Relaxed crystal structures

PrHgTl (P63/mmc), relaxed in r2SCAN:
{"group": "P6_3/mmc", "cell": {"a": 5.327, "c": 6.668}, "sites": [["Pr", "2c", "1/3", "2/3", 0.25], ["Hg", "2d", "1/3", "2/3", 0.75], ["Tl", "2a", 0, 0, 0]]}

HfB2 (P6/mmm), relaxed in r2SCAN:
{"group": "P6/mmm", "cell": {"a": 3.136, "c": 3.482}, "sites": [["Hf", "1a", 0, 0, 0], ["B", "2d", "1/3", "2/3", 0.5]]}

Sc3MgAl (Cmcm), relaxed in r2SCAN:
{"group": "Cmcm", "cell": {"a": 4.85, "b": 18.531, "c": 4.852}, "sites": [["Sc", "4c", 0, 0.0568, 0.25], ["Sc", "4c", 0, 0.2499, 0.25], ["Sc", "4c", 0, 0.4424, 0.25], ["Mg", "4c", 0, 0.6541, 0.25], ["Al", "4c", 0, 0.8447, 0.25]]}

PrHgTl (P-62m), relaxed in r2SCAN:
{"group": "P-62m", "cell": {"a": 7.978, "c": 4.498}, "sites": [["Pr", "3f", 0.5928, 0, 0], ["Hg", "3g", 0.2619, 0, 0.5], ["Tl", "2d", "1/3", "2/3", 0.5], ["Tl", "1a", 0, 0, 0]]}

PrHgTl (P-62m), relaxed in r2SCAN:
{"group": "P-62m", "cell": {"a": 8.343, "c": 4.118}, "sites": [["Pr", "3f", 0.6145, 0, 0], ["Tl", "3g", 0.2694, 0, 0.5], ["Hg", "2d", "1/3", "2/3", 0.5], ["Hg", "1a", 0, 0, 0]]}
